Relaxed surfaces of Sr8Ti7O24 (P21/c)

Miller indices refer to the conventional cell with roughly a = 31.0 Å, b = 5.6 Å, c = 5.5 Å, beta = 93.7°. A slab's termination, or an adsorbate's site, needn't be the most stable one. Unless it was free, the lattice is the bulk crystal's, which may come from another functional.

A (100) slab (48 O, 16 Sr and 14 Ti atoms), relaxed in r2SCAN+U:
78
Lattice="5.5532 0 0 0 5.5337 0 0 0 44.7562" pbc="T T F"
O 0.456 0.593 7.703
O 2.32 3.36 7.703
Sr 2.697 0.065 8.624
Sr 0.079 2.832 8.624
O 3.073 2.619 8.725
O 5.256 5.386 8.725
O 1.317 1.393 10.522
O 1.459 4.16 10.522
Ti 5.539 0.064 10.696
Ti 2.79 2.831 10.696
O 4.121 1.359 10.805
O 4.209 4.126 10.805
Sr 2.778 0.037 12.621
O 2.595 2.753 12.632
Sr 5.552 2.804 12.621
O 0.181 5.519 12.632
O 4.195 1.399 14.457
O 4.135 4.165 14.457
Ti 0.003 0.047 14.582
Ti 2.774 2.814 14.582
O 1.413 1.347 14.702
O 1.363 4.114 14.702
Sr 2.775 0.028 16.531
Sr 0.001 2.795 16.531
O 2.941 2.756 16.53
O 5.389 5.523 16.53
O 1.357 1.405 18.366
O 1.419 4.171 18.366
Ti 5.552 0.031 18.478
Ti 2.778 2.798 18.478
O 4.136 1.345 18.593
O 4.194 4.112 18.593
Sr 2.777 0.011 20.43
O 2.619 2.763 20.429
Sr 5.552 2.778 20.43
O 0.157 5.53 20.429
O 4.197 1.415 22.267
O 4.133 4.182 22.267
Ti 0 0 22.378
Ti 2.777 2.767 22.378
O 1.42 1.352 22.489
O 1.357 4.119 22.489
O 5.396 0.004 24.327
Sr 0.001 2.756 24.326
O 2.934 2.771 24.327
Sr 2.776 5.523 24.326
O 1.36 1.422 26.164
O 1.417 4.188 26.164
Ti 2.775 2.736 26.278
Ti 0.002 5.503 26.278
O 4.134 1.362 26.391
O 4.196 4.129 26.391
O 0.164 0.01 28.226
Sr 5.552 2.738 28.225
O 2.612 2.777 28.226
Sr 2.778 5.505 28.225
O 4.19 1.42 30.054
O 4.14 4.187 30.054
Ti 2.779 2.72 30.175
Ti 5.551 5.487 30.175
O 1.418 1.368 30.299
O 1.358 4.135 30.299
O 5.372 0.014 32.124
Sr 0.001 2.73 32.135
O 2.958 2.781 32.124
Sr 2.775 5.496 32.135
O 1.344 1.408 33.951
O 1.432 4.175 33.951
Ti 2.763 2.702 34.06
Ti 0.014 5.469 34.06
O 4.094 1.374 34.235
O 4.236 4.141 34.235
O 0.297 0.148 36.031
O 2.48 2.914 36.031
Sr 5.474 2.702 36.132
Sr 2.856 5.469 36.132
O 3.233 2.174 37.053
O 5.097 4.941 37.053

A (010) slab (96 O, 32 Sr and 28 Ti atoms), relaxed in r2SCAN+U with the first 64 atoms held:
156
Lattice="5.5337 0 0 1.9998 30.8863 0 0 0 26.5476" pbc="T T F"
O 2.546 16.208 11.372
O 5.676 13.663 11.605
O 5.543 5.848 11.726
O 1.984 21.14 11.714
O 1.996 28.937 11.731
Ti 0 0 11.885
Sr 2.755 1.949 11.885
Ti 5.502 3.899 11.884
Sr 2.735 5.85 11.887
Ti 5.483 7.795 11.887
Sr 2.72 9.766 11.882
Ti 5.467 11.676 11.883
Sr 2.712 13.763 11.919
Sr 4.822 17.123 11.852
Ti 2.066 19.21 11.888
Sr 4.814 21.12 11.889
Ti 2.05 23.092 11.884
Sr 4.798 25.037 11.884
Ti 2.031 26.987 11.887
Sr 4.779 28.937 11.886
O 5.537 1.949 12.04
O 1.99 25.038 12.045
O 5.55 9.746 12.057
O 1.857 17.223 12.166
O 4.988 14.678 12.399
O 4.182 11.835 13.247
O 3.408 30.778 13.249
O 1.368 4.01 13.297
O 4.135 4.01 13.25
O 1.404 7.68 13.263
O 4.171 7.68 13.285
O 1.415 11.835 13.301
O 3.396 19.304 13.277
O 6.163 19.304 13.27
O 3.389 22.97 13.256
O 6.155 22.97 13.291
O 3.355 27.098 13.294
O 6.122 27.098 13.253
O 6.175 30.778 13.299
O 2.221 14.678 14.148
O 4.624 17.223 14.382
O 2.77 1.949 14.508
O 2.783 9.746 14.49
O 4.757 25.038 14.502
Sr 5.479 13.763 14.628
Ti 2.767 0 14.662
Sr 5.522 1.949 14.663
Ti 2.735 3.899 14.663
Sr 5.502 5.85 14.661
Ti 2.716 7.795 14.66
Sr 5.487 9.766 14.666
Ti 2.7 11.676 14.664
Sr 2.055 17.123 14.696
Ti 4.833 19.21 14.66
Sr 2.047 21.12 14.659
Ti 4.817 23.092 14.664
Sr 2.031 25.037 14.664
Ti 4.798 26.987 14.661
Sr 2.012 28.937 14.661
O 2.777 5.848 14.822
O 4.751 21.14 14.834
O 4.763 28.937 14.816
O 2.909 13.663 14.942
O 5.313 16.208 15.176
O 1.092 3.954 8.074
O 1.077 7.777 8.064
O 1.089 11.81 8.1
O 4.321 17.65 8.063
O 6.584 19.201 8.103
O 6.46 23.047 8.077
O 6.431 27.015 8.056
O 6.411 30.841 8.075
O 2.168 14.642 8.69
O 2.919 9.739 8.878
O 4.607 25.04 8.887
O 2.757 1.961 8.96
Ti 5.127 19.159 9.05
Sr 5.514 1.937 9.07
Ti 2.492 3.876 9.114
Sr 5.434 5.843 9.147
O 2.924 5.874 9.059
Ti 2.485 7.792 9.094
Sr 5.442 9.751 9.066
Ti 2.484 11.618 9.138
Sr 5.465 13.772 9.059
Sr 2.183 17.137 9.069
O 4.664 21.121 9.066
Ti 5.053 23.075 9.101
Sr 2.079 25.019 9.087
Ti 5.028 26.943 9.088
Sr 2.077 28.915 9.147
O 4.592 28.937 9.059
Ti 5.01 30.865 9.119
O 3.001 13.548 9.192
O 5.015 16.986 9.19
Sr 2.145 21.094 9.156
O 1.168 0.119 10.344
O 4.346 3.8 10.352
O 4.327 7.898 10.394
O 4.319 11.639 10.364
O 3.238 18.989 10.446
O 3.213 23.163 10.379
O 3.202 26.914 10.391
O 1.553 7.893 10.646
O 5.976 26.906 10.638
O 3.944 0.042 10.683
O 1.571 3.868 10.68
O 1.526 11.583 10.682
O 6.008 19.137 10.68
O 5.979 23.198 10.654
O 1.177 0.042 15.865
O 4.338 3.868 15.868
O 4.319 7.893 15.902
O 4.293 11.583 15.866
O 3.241 19.137 15.867
O 3.212 23.198 15.894
O 3.209 26.906 15.91
O 6.004 18.989 16.102
O 3.934 0.119 16.204
O 1.579 3.8 16.196
O 1.56 7.898 16.153
O 1.552 11.639 16.184
O 5.98 23.163 16.169
O 5.968 26.914 16.156
Ti 5.259 3.876 17.434
Sr 2.667 5.843 17.4
Ti 5.251 11.618 17.409
O 5.768 13.548 17.355
O 2.248 16.986 17.357
Sr 4.912 21.094 17.391
Ti 2.286 23.075 17.446
Sr 4.844 28.915 17.401
Ti 2.243 30.865 17.429
Sr 2.748 1.937 17.477
O 5.691 5.874 17.489
Ti 5.252 7.792 17.454
Sr 2.675 9.751 17.482
Sr 2.698 13.772 17.488
Sr 4.95 17.137 17.478
Ti 2.36 19.159 17.498
O 1.897 21.121 17.482
Sr 4.846 25.019 17.46
Ti 2.261 26.943 17.459
O 7.358 28.937 17.489
O 5.524 1.961 17.588
O 5.686 9.739 17.669
O 1.84 25.04 17.661
O 4.935 14.642 17.858
O 3.856 11.81 18.448
O 3.817 19.201 18.445
O 3.858 3.954 18.474
O 3.844 7.777 18.484
O 1.554 17.65 18.485
O 3.693 23.047 18.471
O 3.664 27.015 18.491
O 3.644 30.841 18.472

A (11-1) slab (144 O, 48 Sr and 42 Ti atoms), relaxed in r2SCAN+U with the first 83 atoms held:
234
Lattice="7.8396 0 0 -2.4944 30.9876 0 0 0 27.1197" pbc="T T F"
O 3.975 4.25 11.444
Sr 1.973 2.418 11.607
Sr 5.891 2.418 11.606
O 3.905 0.583 11.747
O 0.056 0.367 11.764
Sr -0.506 29.519 11.904
Sr 3.415 29.519 11.905
O 1.473 27.466 12.085
O 5.331 27.688 12.067
Sr -0.49 25.63 12.207
Sr 3.427 25.63 12.205
O 3.85 14.227 12.307
O 5.382 23.573 12.403
O 1.423 23.808 12.383
O -0.722 15.265 12.547
Sr -0.483 21.726 12.509
Sr 3.442 21.726 12.514
O 5.949 12.429 12.75
O 0.327 14.259 12.702
O 5.372 19.917 12.679
O -0.083 10.337 12.789
O 1.976 12.179 12.78
Ti -0.018 12.275 12.814
Ti 3.899 12.275 12.811
Sr 3.421 17.739 12.805
O 1.443 19.67 12.753
Sr -0.451 17.743 12.852
O 4.081 10.356 13.031
O 3.841 6.453 13.117
O 5.914 8.286 13.066
Ti -0.009 8.405 13.114
Ti 3.913 8.406 13.116
O 1.996 8.525 13.086
O 0.148 6.471 13.342
O 3.926 15.324 13.27
O -0.079 2.567 13.44
O 1.993 4.406 13.368
Ti 0.006 4.521 13.417
Ti 3.924 4.521 13.415
O 5.913 4.632 13.412
O 5.907 0.522 13.683
Ti 0.028 0.633 13.709
Ti 3.947 0.633 13.709
O 1.988 0.745 13.735
O 4.059 2.585 13.657
O 1.341 29.669 13.76
O -0.513 27.622 14.006
Ti 1.476 27.733 14.002
Ti 5.394 27.733 14.001
O 3.407 27.848 14.049
O -2.36 29.687 13.977
O 1.474 16.93 14.148
O 5.253 25.783 14.076
O 3.404 23.73 14.332
Ti 1.487 23.849 14.302
Ti 5.41 23.849 14.304
O 1.559 25.801 14.301
O 1.32 21.898 14.387
O -0.514 23.968 14.352
Sr 1.979 14.515 14.613
Sr 5.852 14.511 14.566
Ti 1.502 19.979 14.607
Ti 5.418 19.979 14.604
O 3.425 20.075 14.638
O 5.483 21.917 14.629
O 0.028 12.337 14.738
O 3.957 12.584 14.665
O 5.074 17.995 14.716
O -0.548 19.825 14.668
Sr 1.959 10.528 14.904
Sr 5.884 10.529 14.909
O 6.122 16.989 14.871
O 3.977 8.446 15.035
O 0.018 8.681 15.014
O 1.551 18.027 15.11
Sr 1.973 6.624 15.213
Sr 5.891 6.624 15.211
O 3.927 4.788 15.333
O 0.069 4.567 15.351
Sr 1.985 2.735 15.513
Sr 5.906 2.735 15.514
O 3.989 0.683 15.671
O -0.001 0.9 15.654
O 7.677 0.028 7.884
Sr 5.922 1.919 7.936
O 1.618 30.941 7.897
O 1.43 27.272 8.15
Sr -0.486 29.341 8.149
O 5.374 27.131 8.165
Sr 3.404 29.242 8.219
O 5.373 23.428 8.45
O 0.298 13.848 8.496
O 1.449 23.234 8.478
Sr -0.548 25.405 8.485
Sr 3.427 25.384 8.494
O 4.153 13.863 8.631
O 3.331 15.049 8.672
O 2.058 11.96 8.845
O 5.346 19.279 8.823
O 1.47 19.666 8.751
Sr -0.503 21.457 8.783
Sr 3.335 21.478 8.779
O 4.012 10.007 8.946
O 5.96 12.012 8.871
Ti -0.071 11.987 8.979
Ti 3.853 11.97 8.966
Sr 3.287 17.438 8.996
O 0.065 10.022 9.108
O -0.241 15.038 9.134
Sr -0.705 17.428 9.115
O 5.933 4.103 9.205
O 0.048 6.13 9.233
O 2.033 8.07 9.183
O 5.952 8.074 9.217
Ti -0.043 8.138 9.293
Ti 3.877 8.183 9.285
O 3.989 6.129 9.441
O 3.989 2.297 9.455
O 0.003 2.291 9.592
O 1.996 4.209 9.562
Ti -0.003 4.333 9.586
Ti 3.87 4.292 9.62
Ti 0.066 0.395 9.686
Ti 3.912 0.408 9.684
O 1.989 0.193 9.803
O 5.9 0.356 9.892
O 5.331 29.315 9.901
Ti 1.444 27.465 10.031
Ti 5.378 27.47 10.036
O 1.496 29.329 10.044
O 3.408 27.304 10.098
O -0.513 27.439 10.112
O 5.166 16.605 10.214
O 1.357 25.43 10.173
Ti 5.367 23.549 10.332
Ti 1.443 23.559 10.345
O 5.457 25.441 10.348
O 5.229 21.541 10.447
O -0.514 23.379 10.414
O 3.408 23.602 10.4
Sr 1.83 14.22 10.48
Sr 5.77 14.172 10.619
Ti 1.425 19.678 10.622
O 1.11 17.653 10.719
O 3.378 19.437 10.736
O -0.501 19.747 10.685
Ti 5.317 19.653 10.652
O 1.579 21.577 10.701
O 3.948 12.063 10.814
O 0.028 12.253 10.769
Sr 1.929 10.233 10.926
Sr 5.863 10.23 10.913
O 2.153 16.658 10.963
O 0.055 8.133 11.117
O 3.94 8.352 11.105
O 5.574 17.667 11.14
Sr 1.965 6.363 11.229
Sr 5.856 6.369 11.249
O -0.084 4.46 11.392
Sr -0.504 29.773 15.883
Sr 3.441 29.766 15.877
O 5.384 27.796 16.004
O 1.41 28.003 15.987
Sr -0.468 25.922 16.193
Sr 3.427 25.928 16.211
O 0.093 14.585 16.307
O 4.068 14.6 16.341
O 1.444 23.919 16.305
O 5.331 24.134 16.293
Sr -0.488 22.043 16.513
Sr 3.456 22.047 16.498
O 5.353 20.028 16.649
O 1.422 20.167 16.617
O 3.897 10.7 16.739
O 5.876 12.621 16.687
O 1.968 12.682 16.671
Ti -0.089 12.578 16.77
Ti 3.829 12.593 16.761
O 0.034 10.688 16.906
Sr -0.344 18.031 16.857
Sr 3.586 18.085 16.925
O 1.976 8.738 16.987
O 5.893 8.801 17.02
O -0.01 6.809 17.055
Ti 0.007 8.694 17.081
Ti 3.915 8.691 17.087
O 3.285 15.562 17.104
O 5.907 4.81 17.21
O 3.95 6.829 17.217
O -0.555 15.507 17.236
O 1.977 4.955 17.305
Ti 0.051 4.762 17.438
Ti 3.893 4.773 17.434
Ti 3.942 0.822 17.496
Ti 0.08 0.864 17.484
O 1.97 0.955 17.543
O 3.965 2.868 17.493
O -0.023 2.864 17.649
O 5.32 30.027 17.673
O 5.873 1.061 17.839
Ti 1.499 27.983 17.821
Ti 5.427 27.951 17.835
O -0.557 28.099 17.93
O 3.362 28.076 17.881
O 1.433 30.03 17.853
O 1.397 26.139 18
Ti 1.507 24.107 18.128
Ti 5.424 24.148 18.123
O -0.577 24.206 18.192
O 3.341 24.206 18.222
O 5.316 26.151 18.183
O 5.635 17.347 18.348
O 5.283 22.274 18.314
Sr 1.442 14.865 18.428
Sr 5.326 14.92 18.408
O 1.758 17.313 18.402
Ti 5.436 20.318 18.447
Ti 1.505 20.336 18.456
O 1.35 22.279 18.466
Sr 1.935 10.799 18.609
Sr 5.836 10.827 18.599
O 0.007 12.784 18.627
O 3.911 12.772 18.613
O -0.617 20.335 18.576
O 3.295 20.331 18.558
Sr 5.9 6.916 18.889
O 3.915 9.029 18.941
O 1.074 18.489 18.918
Sr 1.938 6.843 18.95
O 0.054 8.852 18.957
O 4.989 18.485 18.986
Sr 5.878 3.231 19.161
O 4.14 5.111 19.228
O -0.152 5.206 19.214

A (111) slab (144 O, 48 Sr and 42 Ti atoms), relaxed in r2SCAN+U with the first 95 atoms held:
234
Lattice="7.8396 0 0 -2.522 31.3439 0 0 0 28.5496" pbc="T T F"
Sr 1.93 6.094 11.988
Sr 5.852 6.094 11.99
O 1.504 25.561 12.025
O -0.568 27.397 12.193
Ti 1.421 27.506 12.217
Ti 5.339 27.506 12.216
O 0.016 7.903 12.272
O 3.897 8.135 12.31
O -0.035 15.004 12.277
O 3.352 27.605 12.292
Sr -0.54 17.459 12.429
Sr 3.427 17.451 12.475
O 1.286 29.441 12.466
Sr 1.922 9.951 12.669
Sr 5.837 9.952 12.664
O 5.424 29.404 12.68
O 3.358 31.243 12.849
Ti 0 0 12.902
Ti 3.92 0 12.902
O -0.004 12.003 12.945
O 5.322 19.341 12.86
O 1.411 19.599 12.85
O 1.96 0.101 12.955
O 3.906 11.745 12.955
O -0.107 1.94 13.125
Sr -0.52 21.392 13.141
Sr 3.395 21.393 13.136
O 4.032 1.903 13.339
Sr 1.89 13.893 13.329
Sr 5.858 13.885 13.376
O 1.965 3.738 13.513
O 5.353 16.34 13.528
O 1.421 23.208 13.494
O 5.302 23.441 13.533
Ti -0.022 3.838 13.589
Ti 3.897 3.838 13.587
O 5.886 3.947 13.612
O 3.813 5.783 13.78
Sr -0.534 25.25 13.815
Sr 3.388 25.249 13.817
O 0.12 5.745 14.003
O 5.886 7.572 14.188
O 2.161 16.217 14.242
O 5.352 27.058 14.157
O 1.37 27.277 14.194
Ti -0.037 7.675 14.263
Ti 3.885 7.675 14.266
O 1.969 7.798 14.266
O 1.112 17.23 14.343
O -0.11 9.626 14.431
Sr -0.546 29.091 14.494
Sr 3.372 29.091 14.493
O 4.053 9.585 14.67
O 5.429 17.162 14.733
Ti 1.457 19.179 14.729
Ti 5.38 19.179 14.732
O 3.33 19.014 14.753
O -0.537 19.264 14.787
O 1.44 30.903 14.815
O 1.948 11.413 14.881
Ti -0.045 11.497 14.938
Ti 3.871 11.498 14.935
O 5.921 11.663 14.914
O 3.822 13.514 14.934
O 5.289 31.117 14.852
O 5.198 21.092 14.997
Sr 1.958 1.586 15.173
Sr 5.879 1.585 15.174
O 1.522 21.05 15.237
O 0.299 13.447 15.324
O -0.749 14.46 15.425
O -0.557 22.879 15.401
Ti 1.448 23.001 15.404
Ti 5.366 23.002 15.401
O 0.042 3.4 15.473
O 3.899 3.618 15.511
O 3.365 23.105 15.48
O 1.291 24.932 15.665
Sr 1.946 5.427 15.853
Sr 5.863 5.427 15.851
O 5.438 24.893 15.887
O 3.949 7.235 16.134
O 3.898 14.336 16.14
O 3.366 26.73 16.055
Ti 1.433 26.839 16.078
Ti 5.355 26.838 16.08
O -0.009 7.468 16.173
O -0.554 26.938 16.154
Sr -0.479 16.783 16.338
Sr 3.393 16.791 16.291
O 5.22 28.774 16.328
Sr 1.931 9.284 16.527
Sr 5.856 9.284 16.532
O 1.518 28.737 16.543
O -0.548 30.575 16.712
O 0.126 15.634 8.298
O 4.063 15.598 8.278
Sr 0.187 17.927 8.634
Sr 4.152 17.872 8.576
O 1.431 20.203 8.996
O 5.366 20.216 9.01
Sr 6.011 14.742 9.311
Sr 2.108 14.821 9.401
O 5.782 4.366 9.52
Sr -0.505 22.02 9.471
Sr 3.45 22.003 9.466
O 0.029 2.666 9.572
O 2.149 4.346 9.554
O 5.362 23.888 9.614
O 1.393 24.091 9.655
Ti -0.074 4.376 9.766
O 2.243 17.268 9.804
Ti 3.924 4.712 9.855
O 0.054 6.482 9.923
O 6.186 17.135 9.912
Sr -0.52 25.925 10.15
O 3.948 6.453 10.227
Sr 3.342 25.946 10.158
O 1.43 27.681 10.312
O 5.284 27.858 10.343
O 2.029 8.398 10.379
O 5.913 8.371 10.418
Ti -0.068 8.213 10.469
Ti 3.853 8.416 10.529
O 3.999 10.322 10.637
O 5.234 17.844 10.748
O 0.079 10.298 10.821
O 1.39 17.857 10.821
Ti 1.534 19.89 10.826
Ti 5.457 19.864 10.83
Sr -0.595 29.782 10.837
Sr 3.382 29.756 10.83
O 5.965 12.315 10.861
O 2.081 12.361 10.879
O -0.525 19.773 10.919
O 3.407 19.902 10.941
O 0.02 0.089 11.017
O 3.9 0.355 10.998
O 0.17 14.207 11.076
Ti -0.031 12.071 11.152
Ti 3.899 12.086 11.155
O 4.292 14.096 11.201
O 1.355 21.775 11.174
Sr 5.932 2.122 11.263
Sr 1.878 2.164 11.252
O 5.423 21.723 11.332
O 3.978 4.001 11.535
O 3.378 23.582 11.513
Ti 1.434 23.688 11.493
Ti 5.348 23.694 11.484
O -0.034 4.342 11.612
O 3.275 15.04 11.642
O -0.544 23.75 11.582
O 5.226 25.581 11.824
O -0.014 11.09 16.723
O 3.917 11.342 16.726
O 1.401 18.604 16.665
O 5.332 18.846 16.669
Ti 1.417 30.74 16.739
Ti 5.343 30.723 16.744
O 3.372 30.749 16.87
O 3.83 1.237 16.963
Sr -0.536 20.717 17.084
Sr 3.444 20.713 17.085
O 0.107 1.179 17.279
O 5.887 3.045 17.404
O 5.341 22.537 17.356
O 1.388 22.766 17.398
Ti 0.001 3.227 17.544
O 1.966 3.222 17.488
Sr 1.967 13.082 17.523
Sr 5.8 13.069 17.45
Ti 3.933 3.174 17.569
O -0.087 5.11 17.6
O 1.477 15.681 17.556
Sr 3.46 24.553 17.745
Sr -0.542 24.554 17.762
O 4.009 5.029 17.853
O 1.433 26.278 17.988
O 1.958 6.891 18.052
O 5.877 7.025 18.131
O 5.387 16.357 18.062
O 5.297 26.593 18.061
Ti -0.004 7.058 18.2
Ti 3.912 7.06 18.219
O 3.857 8.903 18.283
Sr -0.554 28.405 18.323
O 0.045 8.887 18.414
Sr 3.451 28.418 18.378
O -0.533 18.404 18.517
O 3.329 18.37 18.504
Ti 5.386 18.533 18.545
Ti 1.461 18.572 18.476
O 5.856 10.716 18.664
O 1.95 10.778 18.689
O 1.349 16.458 18.662
O 5.401 30.121 18.713
O 1.406 20.382 18.805
O 1.322 30.523 18.781
O -0.053 12.739 18.854
Ti -0.025 10.945 18.971
Ti 3.904 10.949 19.014
O 3.92 12.739 19.003
O 5.306 20.301 18.993
Sr 5.981 1.009 19.131
Sr 1.903 1.055 19.127
O 3.333 22.27 19.241
Ti 1.484 22.357 19.168
Ti 5.411 22.369 19.191
O -0.577 22.244 19.262
O 3.944 2.708 19.374
O -0.017 3.089 19.372
O 5.338 16.713 19.373
O 5.317 24.183 19.533
Sr 1.95 4.878 19.558
Sr 5.916 4.88 19.557
O 1.362 24.161 19.731
Ti 1.488 26.041 19.791
O -0.571 26.136 19.891
O 3.318 26.095 19.932
Ti 5.407 26.261 19.884
O 0.022 6.549 19.999
O 3.89 6.677 20.041
O 1.393 28.037 20.028
Sr 1.951 8.762 20.272
Sr 5.861 8.751 20.267
O 5.284 27.99 20.421
Ti 1.406 29.768 20.439
O -0.023 10.203 20.63
O 3.912 10.161 20.639
Ti -2.417 30.1 20.562
O 3.194 30.118 20.717
O -0.006 0.466 20.76
O -0.448 30.096 20.809

A (011) slab (144 O, 48 Sr and 42 Ti atoms), relaxed in r2SCAN+U with the first 85 atoms held:
234
Lattice="7.8396 0 0 1.4116 30.9188 0 0 0 27.1944" pbc="T T F"
Sr 3.393 17.083 11.616
Sr 7.361 17.081 11.663
O 3.898 14.628 11.772
O 1.416 19.005 11.808
O 5.345 19.259 11.766
Sr 3.414 21.075 11.831
Sr 7.329 21.075 11.826
O 5.354 22.921 11.955
O 1.396 23.157 11.964
Sr 3.4 24.986 12.017
Sr 7.322 24.986 12.02
O 1.446 26.823 12.131
O 5.304 27.045 12.141
Sr 3.387 28.882 12.212
Sr 7.306 28.882 12.211
O 7.811 0.019 12.314
O 5.373 30.72 12.304
Sr 1.958 1.857 12.406
Sr 5.879 1.857 12.407
O 7.881 3.694 12.477
O 3.899 3.916 12.487
Sr 1.946 5.753 12.6
Sr 5.863 5.753 12.598
O 3.949 7.582 12.654
O 7.83 7.818 12.663
Sr 1.931 9.665 12.787
Sr 5.856 9.664 12.792
O 3.93 11.735 12.81
O 1.447 16.111 12.846
O 7.84 11.48 12.851
Sr 1.952 13.656 13.002
Sr 5.824 13.658 12.955
O 5.046 17.095 13.544
O 6.094 16.078 13.57
O 7.264 18.917 13.728
Ti 1.474 19.077 13.686
Ti 5.391 19.077 13.683
O 3.397 19.169 13.73
O 1.292 21.008 13.71
O 1.523 17.077 13.939
O 3.377 22.832 13.888
Ti 1.46 22.954 13.873
Ti 5.382 22.954 13.875
O 7.298 23.066 13.938
O 5.225 24.902 13.893
O 5.456 20.997 13.953
O 1.532 24.891 14.118
O 7.299 26.735 14.056
Ti 1.449 26.845 14.067
Ti 5.367 26.846 14.065
O 3.38 26.954 14.128
O 9.153 28.797 14.071
O 3.827 1.773 14.245
O 3.385 30.632 14.227
O 5.452 28.787 14.289
Ti 1.425 30.739 14.267
Ti 5.345 30.739 14.267
O 7.305 30.846 14.307
O 5.899 3.606 14.406
O 7.747 5.668 14.415
O 0.126 1.763 14.462
Ti 3.912 3.714 14.469
Ti 7.83 3.714 14.467
O 1.98 3.825 14.478
O 4.054 5.658 14.641
O 1.98 7.493 14.596
O 5.902 7.727 14.646
O 3.823 9.562 14.581
O 7.756 13.483 14.594
Ti 3.897 7.605 14.658
Ti 7.819 7.605 14.661
O 7.987 9.551 14.823
O 5.882 11.391 14.804
Ti 7.805 11.482 14.847
O 2.015 11.643 14.806
Ti 3.888 11.482 14.85
O 4.233 13.465 14.989
O 3.184 14.482 14.963
Sr 7.327 16.904 15.531
Sr 3.455 16.902 15.579
O 7.832 14.449 15.688
O 5.349 18.825 15.724
O 1.439 19.079 15.682
Sr 3.423 20.895 15.741
Sr 7.348 20.895 15.746
O 7.376 14.96 7.715
Sr 7.098 17.27 7.823
O 5.466 19.432 7.872
O 1.32 19.643 7.866
O 1.455 23.154 8.023
O 5.323 23.324 8.026
Sr 3.33 21.196 8.069
Sr 7.277 21.257 8.106
O 5.365 27.023 8.197
O 1.398 27.198 8.203
Sr 3.391 25.145 8.301
Sr 7.26 25.165 8.314
O 3.904 0.163 8.386
O 1.443 30.909 8.379
Sr 3.332 29.087 8.492
Sr 7.318 29.066 8.486
O 3.946 3.887 8.562
O 7.825 4.061 8.57
Sr 1.978 2.055 8.667
Sr 5.83 2.081 8.674
O 7.843 7.797 8.75
Sr 1.894 5.99 8.848
Sr 5.869 5.954 8.845
O 3.911 7.959 8.756
O 5.08 16.299 8.877
Sr 1.921 9.902 9.019
Sr 5.765 9.864 9.015
O 3.924 11.636 8.953
O 7.785 11.842 8.99
Sr 5.655 13.776 8.972
Sr 1.292 14.072 9.059
O 1.033 17.261 9.56
Ti 1.406 19.252 9.635
O 2.075 16.298 9.671
Ti 5.286 19.269 9.668
O 3.358 19.204 9.792
O 7.306 19.304 9.841
O 5.243 21.209 9.829
O 5.479 17.199 9.895
Ti 1.422 23.117 9.905
Ti 5.33 23.129 9.905
O 7.294 23.075 9.949
O 1.49 21.199 10.031
O 3.379 23.227 9.997
O 1.341 25.089 9.979
Ti 1.418 27.027 10.09
O 3.377 26.954 10.121
Ti 5.333 27.041 10.089
O 5.409 25.079 10.159
O 7.296 27.1 10.175
O 5.258 28.973 10.153
Ti 3.922 0.022 10.282
Ti 7.833 0.027 10.282
O 7.749 1.948 10.329
O 1.491 28.964 10.33
O 7.295 30.835 10.301
O 1.962 0.076 10.357
O 4.007 1.938 10.507
O 1.958 3.791 10.486
Ti 3.897 3.937 10.475
Ti 7.832 3.922 10.473
O 5.878 3.993 10.535
O 3.787 5.847 10.507
O 3.612 13.749 10.639
O 7.947 5.839 10.69
O 5.866 7.651 10.679
Ti 3.89 7.83 10.664
Ti 7.796 7.821 10.66
O 1.944 7.935 10.705
O 7.628 9.745 10.714
O 7.114 14.681 10.743
Ti 3.813 11.715 10.845
Ti 7.726 11.669 10.84
O 4.047 9.74 10.887
O 1.913 11.522 10.902
O 5.849 11.919 10.901
O 8.031 13.676 11.26
O 1.429 22.721 15.866
O 5.308 22.98 15.873
Sr 3.417 24.806 16.038
Sr 7.359 24.807 16.021
O 5.371 26.652 16.062
O 1.386 26.852 16.07
Sr 3.414 28.682 16.23
Sr 7.3 28.687 16.228
O 1.463 30.536 16.243
O 5.314 30.739 16.254
Sr 5.877 1.643 16.43
Sr 1.948 1.652 16.419
O 3.97 3.507 16.426
O 7.835 3.71 16.435
Sr 1.978 5.537 16.622
Sr 5.845 5.532 16.612
O 7.881 7.357 16.596
O 3.927 7.59 16.616
Sr 1.979 9.434 16.79
Sr 5.839 9.41 16.805
O 3.969 11.17 16.752
O 7.865 11.653 16.799
Sr 5.811 13.433 17.003
O 5.685 16.007 17.108
Sr 1.845 13.574 17.182
O 1.382 16.746 17.423
Ti 5.341 18.991 17.511
Ti 1.519 18.965 17.592
O 3.351 18.997 17.558
O 5.38 20.836 17.62
O 7.165 18.622 17.74
Ti 1.494 22.758 17.694
Ti 5.422 22.838 17.692
O 1.269 20.78 17.846
O 3.326 22.7 17.799
O 7.259 22.803 17.759
O 1.417 24.697 17.807
O 4.925 16.973 17.935
Ti 1.489 26.666 17.889
Ti 5.42 26.662 17.897
O 5.281 24.704 17.994
O 7.279 26.636 18.005
O 3.348 26.658 17.952
O 5.346 28.592 18.021
O 7.342 30.53 18.131
Ti 9.214 30.501 18.08
Ti 5.282 30.585 18.092
O 7.873 1.572 18.198
O 1.428 28.593 18.173
O 3.413 30.545 18.188
O 2.014 3.477 18.318
Ti 3.871 3.523 18.278
Ti 7.788 3.488 18.268
O 3.985 1.544 18.363
O 5.945 3.512 18.366
O 3.953 5.412 18.397
Ti 7.805 7.308 18.44
O 7.926 5.438 18.549
O 5.955 7.338 18.508
O 2.006 7.407 18.536
Ti 3.873 7.467 18.484
O 7.847 9.338 18.484
O 3.885 13.147 18.534
Ti 7.791 11.194 18.607
Ti 3.862 11.389 18.6
O 4.035 9.257 18.746
O 2.008 11.18 18.684
O 5.972 11.361 18.721
O 7.528 14.076 18.711
O 1.548 17.362 18.754
Sr 7.164 16.466 19.001
O 8.27 13.045 19.324
